Relaxed structures: Pm-3m FeCo(110) on R-3m KLaTe2(11-20)

6 cells of FeCo(110) on 1 of KLaTe2(11-20), with [001] along [1-100]; the film is strained by +1.1% and −4.2% in the plane and +1.7% along its normal. The learned potential PET-MAD placed the film on the substrate, for up to three pairs of terminations. DFT then relaxed up to 6 Å on each side of the interface, with the rest of the substrate held and the rest of the film rigid, and the same atoms of each slab alone.

The interface (36 Co, 36 Fe, 8 K, 8 La and 16 Te atoms), relaxed in r2SCAN+rVV10:
104
Lattice="8.1263 0 0 2.7088 8.0869 0 0 0 43.2" pbc="T T F"
K 4.061 0.003 7.066
Te 6.948 2.324 7.06
Te 3.892 5.77 7.068
La 1.356 4.048 7.429
La 5.421 4.043 9.284
K 8.123 0.001 9.415
Te 2.747 2.205 9.464
Te 8.084 5.888 9.466
K 4.063 0 11.794
Te 6.772 2.264 11.794
La 1.354 4.043 11.794
Te 4.063 5.823 11.794
K 0 0 14.14
Te 2.709 2.264 14.14
La 5.417 4.043 14.14
Te 8.126 5.823 14.14
K 4.063 0 16.485
Te 6.772 2.264 16.485
La 1.354 4.043 16.485
Te 4.063 5.823 16.485
K 0 0 18.831
Te 2.709 2.264 18.831
La 5.417 4.043 18.831
Te 8.126 5.823 18.831
Te 6.795 2.271 21.107
Te 4.042 5.818 21.109
La 9.481 4.047 21.181
K 4.062 0.004 21.27
K 8.126 0.002 23.159
La 5.421 4.045 23.464
Te 2.674 2.284 23.635
Te 8.154 5.819 23.632
Fe 4.122 2.021 25.894
Fe 6.758 2.047 25.949
Fe 1.274 2.052 25.898
Co 2.728 4.072 25.923
Co 8.086 4.075 25.923
Fe 4.057 6.101 25.946
Fe 6.694 6.127 25.885
Fe 9.539 6.096 25.9
Co 2.673 0.032 25.988
Co 5.434 0.031 25.992
Co 8.115 0.031 26.119
Co 5.407 4.075 26.082
Fe 4.052 0.031 27.933
Co 2.696 2.055 27.944
Fe 9.47 4.075 27.903
Co 8.118 6.095 27.944
Fe 1.356 0.036 27.974
Fe 6.75 0.026 27.975
Co 5.404 2.053 27.972
Co 8.12 2.067 27.97
Fe 4.028 4.069 27.962
Fe 6.786 4.082 27.962
Co 2.695 6.082 27.969
Co 5.411 6.097 27.969
Co 2.704 0.032 29.994
Co 5.401 0.035 29.995
Co 8.116 0.033 29.997
Fe 1.35 2.055 29.983
Fe 4.047 2.057 29.98
Fe 6.761 2.056 29.986
Co 2.691 4.078 29.985
Co 5.407 4.077 29.988
Co 8.123 4.076 29.985
Fe 4.053 6.097 29.985
Fe 6.767 6.097 29.979
Fe 9.464 6.099 29.983
Fe 1.344 0.033 32.009
Fe 4.053 0.033 32.009
Fe 6.761 0.033 32.009
Co 2.698 2.054 32.009
Co 5.407 2.054 32.009
Co 8.116 2.054 32.009
Fe 4.053 4.076 32.009
Fe 6.761 4.076 32.009
Fe 9.47 4.076 32.009
Co 2.698 6.098 32.009
Co 5.407 6.098 32.009
Co 8.116 6.098 32.009
Co 2.698 0.033 34.043
Co 5.407 0.033 34.043
Co 8.116 0.033 34.043
Fe 1.344 2.054 34.043
Fe 4.053 2.054 34.043
Fe 6.762 2.054 34.043
Co 2.698 4.076 34.043
Co 5.407 4.076 34.043
Co 8.116 4.076 34.043
Fe 4.053 6.098 34.043
Fe 6.761 6.098 34.043
Fe 9.47 6.098 34.043
Fe 1.344 0.033 36.077
Fe 4.053 0.033 36.077
Fe 6.761 0.033 36.077
Co 2.698 2.054 36.077
Co 5.407 2.054 36.077
Co 8.116 2.054 36.077
Fe 4.053 4.076 36.077
Fe 6.761 4.076 36.077
Fe 9.47 4.076 36.077
Co 2.698 6.098 36.077
Co 5.407 6.098 36.077
Co 8.116 6.098 36.077

The slab of R-3m KLaTe2(11-20) alone (8 K, 8 La and 16 Te atoms), relaxed in r2SCAN+rVV10:
32
Lattice="8.1263 0 0 2.7088 8.0869 0 0 0 30.24" pbc="T T F"
K 4.061 0.003 6.874
Te 6.948 2.324 6.868
Te 3.892 5.77 6.877
La 1.356 4.048 7.237
La 5.421 4.043 9.092
K 8.123 0.001 9.223
Te 2.747 2.205 9.272
Te 8.084 5.888 9.274
K 4.063 0 11.602
Te 6.772 2.264 11.602
La 1.354 4.043 11.602
Te 4.063 5.823 11.602
K 0 0 13.948
Te 2.709 2.264 13.948
La 5.417 4.043 13.948
Te 8.126 5.823 13.948
K 4.063 0 16.294
Te 6.772 2.264 16.294
La 1.354 4.043 16.294
Te 4.063 5.823 16.294
K 0 0 18.64
Te 2.709 2.264 18.64
La 5.417 4.043 18.64
Te 8.126 5.823 18.64
K 4.062 0 21.037
Te 6.8 2.192 20.973
Te 4.035 5.894 20.973
La 1.354 4.043 21.12
La 5.417 4.042 23.024
Te 2.854 2.348 23.368
Te 7.978 5.742 23.365
K 2.709 8.084 23.385

The strained slab of Pm-3m FeCo(110) alone (36 Co and 36 Fe atoms), relaxed in r2SCAN+rVV10:
72
Lattice="8.1263 0 0 2.7088 8.0869 0 0 0 24" pbc="T T F"
Fe 1.34 2.054 6.931
Fe 4.049 2.054 6.931
Fe 6.758 2.054 6.931
Fe 4.049 6.098 6.931
Fe 6.758 6.098 6.931
Fe 9.466 6.098 6.931
Co 2.694 0.033 7.037
Co 5.403 0.033 7.037
Co 8.112 0.033 7.037
Co 2.694 4.076 7.037
Co 5.403 4.076 7.037
Co 8.112 4.076 7.037
Fe 1.34 0.034 8.954
Fe 4.049 0.034 8.954
Fe 6.757 0.034 8.954
Co 2.694 2.056 8.974
Co 5.403 2.056 8.974
Co 8.112 2.056 8.974
Fe 4.049 4.078 8.954
Fe 6.758 4.078 8.954
Fe 9.466 4.078 8.954
Co 2.694 6.1 8.974
Co 5.403 6.1 8.974
Co 8.112 6.1 8.974
Co 2.694 0.03 11
Co 5.403 0.03 11
Co 8.112 0.03 11
Fe 1.34 2.052 10.993
Fe 4.049 2.052 10.993
Fe 6.758 2.052 10.993
Co 2.694 4.074 11
Co 5.403 4.074 11
Co 8.112 4.074 11
Fe 4.049 6.095 10.993
Fe 6.758 6.095 10.993
Fe 9.466 6.095 10.993
Fe 1.34 0.031 13.017
Fe 4.049 0.031 13.017
Fe 6.758 0.031 13.017
Co 2.694 2.053 13.017
Co 5.403 2.053 13.017
Co 8.112 2.053 13.017
Fe 4.049 4.074 13.017
Fe 6.758 4.074 13.017
Fe 9.466 4.074 13.017
Co 2.694 6.096 13.017
Co 5.403 6.096 13.017
Co 8.112 6.096 13.017
Co 2.694 0.031 15.051
Co 5.403 0.031 15.051
Co 8.112 0.031 15.051
Fe 1.34 2.053 15.051
Fe 4.049 2.053 15.051
Fe 6.757 2.053 15.051
Co 2.694 4.074 15.051
Co 5.403 4.074 15.051
Co 8.112 4.074 15.051
Fe 4.049 6.096 15.051
Fe 6.758 6.096 15.051
Fe 9.466 6.096 15.051
Fe 1.34 0.031 17.085
Fe 4.049 0.031 17.085
Fe 6.758 0.031 17.085
Co 2.694 2.053 17.085
Co 5.403 2.053 17.085
Co 8.112 2.053 17.085
Fe 4.049 4.074 17.085
Fe 6.758 4.074 17.085
Fe 9.466 4.074 17.085
Co 2.694 6.096 17.085
Co 5.403 6.096 17.085
Co 8.112 6.096 17.085
